Relaxed structures: P4/mmm TiAlN2(001) [rock salt (100)] on P-4m2 AlGaAs2(001) [zincblende (100)]

4 cells of TiAlN2(001) on 2 of AlGaAs2(001), with [010] along [110]; the film is strained by −3.4% and −3.4% in the plane and +3.1% along its normal. The learned potential PET-MAD placed the film on the substrate, for up to three pairs of terminations. DFT then relaxed up to 6 Å on each side of the interface, with the rest of the substrate held and the rest of the film rigid, and the same atoms of each slab alone.

The interface (20 Al, 16 As, 8 Ga, 24 N and 12 Ti atoms), relaxed in r2SCAN+rVV10:
80
Lattice="3.9959 3.9959 0 -3.9959 3.9959 0 0 0 48" pbc="T T F"
Ga 0 0 7.239
As -0.003 2.283 7.288
As 0 5.709 7.291
Al -1.999 5.991 8.782
Al 1.997 5.99 8.784
As -2.003 3.994 10.22
As 2.004 3.992 10.22
Ga 0 0 11.633
Ga 0 3.996 11.633
As 0 1.998 13.054
As 0 5.994 13.054
Al -1.998 1.998 14.469
Al 1.998 1.998 14.469
As -1.998 3.996 15.884
As 1.998 3.996 15.884
Ga 0 0 17.305
Ga 0 3.996 17.305
As 0 1.998 18.726
As 0 5.994 18.726
Al -1.998 1.998 20.141
Al 1.998 1.998 20.141
As -1.998 3.996 21.556
As 1.998 3.996 21.556
Ga 0 0.026 22.974
Ga 0 3.986 22.956
As 0 5.99 24.345
As 0 2.026 24.408
Al -2.048 2.052 25.8
Al 2.047 2.052 25.8
As -2.205 4.075 27.216
As 2.204 4.075 27.216
Ga 0 3.091 27.673
Ti -2.003 3.78 29.81
Ti 2 3.78 29.81
Ti -0.001 1.763 29.892
N -0.001 3.8 30.12
N -2 5.784 30.127
Ti -0.001 5.782 30.115
N 1.997 5.784 30.127
N -0.001 7.773 30.129
Al -0.001 3.774 32.128
Al -2.021 5.79 32.119
Al 2.018 5.79 32.119
Al -0.001 7.806 32.122
N -0.001 1.799 32.194
N -1.997 3.791 32.206
N 1.994 3.791 32.206
N -0.001 5.79 32.19
Ti -0.001 1.798 34.325
Ti -2.001 3.796 34.315
Ti 1.998 3.796 34.315
Ti -0.001 5.793 34.306
N -0.001 3.795 34.36
N -2 5.793 34.366
N 1.997 5.793 34.366
N -0.001 7.792 34.358
N -0.001 1.797 36.493
N -1.999 3.795 36.493
Al -0.001 3.795 36.493
N 1.997 3.795 36.493
Al -1.999 5.793 36.493
N -0.001 5.793 36.493
Al 1.997 5.793 36.493
Al -0.001 7.791 36.493
Ti 0 1.795 38.634
Ti -1.998 3.793 38.634
N 0 3.793 38.634
Ti 1.998 3.793 38.634
N -1.998 5.792 38.634
Ti 0 5.791 38.634
N 1.998 5.792 38.634
N 0 7.789 38.634
Al -0.002 3.797 40.769
Al -2 5.795 40.769
Al 1.996 5.795 40.769
Al -0.002 7.793 40.769
N -0.004 1.796 40.853
N -2.002 3.795 40.853
N 1.994 3.795 40.853
N -0.004 5.792 40.853

The strained slab of P4/mmm TiAlN2(001) [rock salt (100)] alone (12 Al, 24 N and 12 Ti atoms), relaxed in r2SCAN+rVV10:
48
Lattice="3.9959 3.9959 0 -3.9959 3.9959 0 0 0 24" pbc="T T F"
N 0 3.81 6.611
N -1.998 5.808 6.611
N 1.998 5.808 6.611
N 0 7.806 6.611
Ti 0 1.812 6.679
Ti -1.998 3.809 6.679
Ti 1.998 3.81 6.679
Ti 0 5.808 6.679
N -0.001 1.812 8.747
N -1.998 3.809 8.747
N 1.998 3.809 8.747
N 0 5.808 8.747
Al 0 3.81 8.765
Al -1.998 5.808 8.765
Al 1.998 5.808 8.766
Al 0 7.806 8.765
Ti -0.001 1.811 10.895
Ti -1.999 3.809 10.895
N -0.001 3.809 10.881
Ti 1.997 3.809 10.895
N -1.999 5.807 10.881
Ti -0.001 5.807 10.895
N 1.997 5.807 10.881
N -0.001 7.805 10.881
N -0.001 1.811 13.028
N -1.999 3.809 13.028
Al -0.001 3.809 13.028
N 1.997 3.809 13.028
Al -1.999 5.807 13.028
N -0.001 5.807 13.028
Al 1.997 5.807 13.028
Al -0.001 7.805 13.028
Ti 0 1.809 15.169
Ti -1.998 3.807 15.169
N 0 3.808 15.169
Ti 1.998 3.807 15.169
N -1.998 5.806 15.169
Ti 0 5.805 15.169
N 1.998 5.806 15.169
N 0 7.804 15.169
Al -0.001 3.811 17.304
Al -1.999 5.809 17.304
Al 1.997 5.809 17.304
Al -0.001 7.807 17.304
N -0.004 1.811 17.388
N -2.002 3.809 17.388
N 1.994 3.809 17.388
N -0.004 5.807 17.388

The interface (20 Al, 16 As, 8 Ga, 24 N and 12 Ti atoms), relaxed in r2SCAN+rVV10:
80
Lattice="3.9959 3.9959 0 -3.9959 3.9959 0 0 0 48" pbc="T T F"
Ga 0 0 7.217
As -0.003 2.283 7.265
As 0 5.709 7.269
Al -1.999 5.991 8.76
Al 1.997 5.99 8.762
As -2.003 3.994 10.198
As 2.004 3.992 10.198
Ga 0 0 11.611
Ga 0 3.996 11.611
As 0 1.998 13.032
As 0 5.994 13.032
Al -1.998 1.998 14.447
Al 1.998 1.998 14.447
As -1.998 3.996 15.862
As 1.998 3.996 15.862
Ga 0 0 17.283
Ga 0 3.996 17.283
As 0 1.998 18.704
As 0 5.994 18.704
Al -1.998 1.998 20.119
Al 1.998 1.998 20.119
As -1.998 3.996 21.534
As 1.998 3.996 21.534
Ga 0 3.961 22.936
Ga 0 0.029 22.952
As 0 5.979 24.291
As 0 2.011 24.414
Al -1.912 5.984 25.776
Al 1.911 5.984 25.776
As -2.175 4.011 27.168
As 2.174 4.011 27.168
Ga 0 2.987 27.591
Al -2.02 4.035 29.67
Al 2.019 4.035 29.67
Al 0 2.006 29.87
N -0.001 0.031 30.148
N -2.022 2.039 30.13
N 2.021 2.039 30.13
N -0.001 4.077 30.13
Al 0 6.045 30.163
Ti 0 0.056 32.203
Ti -1.986 2.042 32.183
Ti 1.985 2.043 32.183
Ti -0.001 4.027 32.162
N 0 2.04 32.293
N 0 6.039 32.262
N -1.996 4.04 32.43
N 1.995 4.04 32.43
Al 0 2.044 34.409
Al -1.995 4.04 34.407
Al 1.994 4.04 34.407
Al 0 6.035 34.405
N 0 0.042 34.467
N -2.001 2.042 34.466
N 2 2.042 34.466
N 0 4.042 34.466
Ti 0 0.044 36.602
Ti -1.998 2.042 36.602
N 0 2.042 36.602
Ti 1.998 2.042 36.602
N -1.998 4.04 36.602
Ti 0 4.04 36.602
N 1.998 4.04 36.602
N 0 6.038 36.602
N -0.001 0.044 38.73
N -1.999 2.042 38.73
Al -0.001 2.043 38.726
N 1.997 2.042 38.73
Al -1.998 4.041 38.726
N -0.001 4.04 38.73
Al 1.997 4.041 38.726
Al -0.001 6.039 38.726
Ti -0.002 0.043 40.779
Ti -2 2.041 40.779
Ti 1.996 2.041 40.779
Ti -0.002 4.039 40.779
N -0.001 2.042 40.879
N -1.999 4.04 40.879
N 1.997 4.04 40.879
N -0.001 6.038 40.879

The strained slab of P4/mmm TiAlN2(001) [rock salt (100)] alone (12 Al, 24 N and 12 Ti atoms), relaxed in r2SCAN+rVV10:
48
Lattice="3.9959 3.9959 0 -3.9959 3.9959 0 0 0 24" pbc="T T F"
N 0.001 0.042 6.606
N -1.997 2.04 6.606
N 1.998 2.04 6.606
N 0.001 4.038 6.606
Al 0.001 2.04 6.707
Al -1.997 4.038 6.707
Al 1.999 4.038 6.707
Al 0.001 6.036 6.707
Ti 0.001 0.042 8.82
Ti -1.997 2.039 8.82
N 0.001 2.04 8.809
Ti 1.999 2.04 8.82
N -1.997 4.038 8.809
Ti 0.001 4.037 8.82
N 1.999 4.038 8.809
N 0.001 6.035 8.809
N 0.001 0.042 10.969
N -1.996 2.039 10.969
Al 0.002 2.04 10.961
N 2 2.039 10.969
Al -1.996 4.037 10.961
N 0.001 4.038 10.969
Al 2 4.037 10.961
Al 0.002 6.036 10.961
Ti 0.002 0.042 13.106
Ti -1.996 2.039 13.106
N 0.002 2.039 13.106
Ti 2 2.039 13.106
N -1.996 4.037 13.106
Ti 0.002 4.037 13.106
N 2 4.037 13.106
N 0.002 6.035 13.106
N 0.001 0.042 15.235
N -1.997 2.04 15.235
Al 0.002 2.041 15.23
N 1.999 2.04 15.235
Al -1.996 4.038 15.23
N 0.001 4.038 15.235
Al 2 4.038 15.23
Al 0.002 6.036 15.23
Ti 0 0.041 17.283
Ti -1.998 2.039 17.283
Ti 1.998 2.039 17.283
Ti 0 4.037 17.283
N 0.001 2.039 17.384
N -1.997 4.037 17.384
N 1.999 4.037 17.384
N 0.001 6.035 17.384
